Relaxed crystal structures

Ba3Au3Zn (C2/m), relaxed in r2SCAN+rVV10:
{"group": "C2/m", "cell": {"a": 12.021, "b": 4.522, "c": 16.642, "beta": 109.29}, "sites": [["Ba", "4i", 0.0334, 0, 0.273], ["Ba", "4i", 0.1717, 0, 0.5793], ["Ba", "4i", 0.3305, 0, 0.8988], ["Au", "4i", 0.0661, 0, 0.9404], ["Au", "4i", 0.3193, 0, 0.2586], ["Au", "4i", 0.4562, 0, 0.5756], ["Zn", "4i", 0.387, 0, 0.1191]]}

Dy3Au4Zn2 (Amm2), relaxed in r2SCAN+rVV10:
{"group": "Amm2", "cell": {"a": 3.755, "b": 12.789, "c": 7.594}, "sites": [["Dy", "2a", 0, 0, 0], ["Dy", "4d", 0, 0.1903, 0.3831], ["Au", "2a", 0, 0, 0.6139], ["Au", "2b", 0.5, 0, 0.3192], ["Au", "4e", 0.5, 0.1753, 0.0749], ["Zn", "4e", 0.5, 0.1306, 0.722]]}

MgAuZn (Cmcm), relaxed in r2SCAN+rVV10:
{"group": "Cmcm", "cell": {"a": 4.243, "b": 9.417, "c": 5.186}, "sites": [["Mg", "4c", 0, 0.289, 0.25], ["Au", "4c", 0, 0.5951, 0.25], ["Zn", "4a", 0, 0, 0]]}

MgAuZn (Pnma), relaxed in r2SCAN+rVV10:
{"group": "Pnma", "cell": {"a": 6.218, "b": 4.161, "c": 8.021}, "sites": [["Mg", "4c", 0.0467, 0.25, 0.1732], ["Zn", "4c", 0.1511, 0.25, 0.5437], ["Au", "4c", 0.7497, 0.25, 0.6411]]}

MgZnGe (Pnma), relaxed in r2SCAN+rVV10:
{"group": "Pnma", "cell": {"a": 6.888, "b": 4.043, "c": 7.516}, "sites": [["Mg", "4c", 0.0349, 0.25, 0.1711], ["Zn", "4c", 0.1305, 0.25, 0.5547], ["Ge", "4c", 0.2536, 0.25, 0.8715]]}

MgZnGe (P4/nmm), relaxed in r2SCAN+rVV10:
{"group": "P4/nmm", "origin": 2, "cell": {"a": 4.021, "c": 6.588}, "sites": [["Mg", "2c", 0.25, 0.25, 0.659], ["Zn", "2a", 0.75, 0.25, 0], ["Ge", "2c", 0.25, 0.25, 0.2505]]}

La3Ni6Zn5 (Immm), relaxed in r2SCAN+rVV10:
{"group": "Immm", "cell": {"a": 4.193, "b": 9.046, "c": 12.254}, "sites": [["La", "2a", 0, 0, 0], ["La", "4i", 0, 0, 0.3158], ["Ni", "4h", 0, 0.207, 0.5], ["Ni", "8l", 0, 0.2728, 0.1038], ["Zn", "2d", 0.5, 0, 0.5], ["Zn", "8l", 0, 0.3338, 0.3184]]}

Ba3Au3Zn (Cmcm), relaxed in r2SCAN+rVV10:
{"group": "Cmcm", "cell": {"a": 4.379, "b": 11.822, "c": 16.124}, "sites": [["Ba", "8f", 0, 0.2896, 0.1023], ["Ba", "4c", 0, 0.025, 0.25], ["Au", "8f", 0, 0.5722, 0.0836], ["Au", "4c", 0, 0.7393, 0.25], ["Zn", "4a", 0, 0, 0]]}

Dy3Au4Zn2 (Pnma), relaxed in r2SCAN+rVV10:
{"group": "Pnma", "cell": {"a": 20.198, "b": 4.538, "c": 7.892}, "sites": [["Dy", "4c", 0.0025, 0.25, 0.2055], ["Dy", "4c", 0.3342, 0.25, 0.22], ["Dy", "4c", 0.667, 0.25, 0.2202], ["Zn", "4c", 0.0634, 0.25, 0.5753], ["Au", "4c", 0.405, 0.25, 0.5868], ["Zn", "4c", 0.7359, 0.25, 0.5817], ["Au", "4c", 0.2552, 0.25, 0.5863], ["Au", "4c", 0.5936, 0.25, 0.6088], ["Au", "4c", 0.9267, 0.25, 0.5706]]}
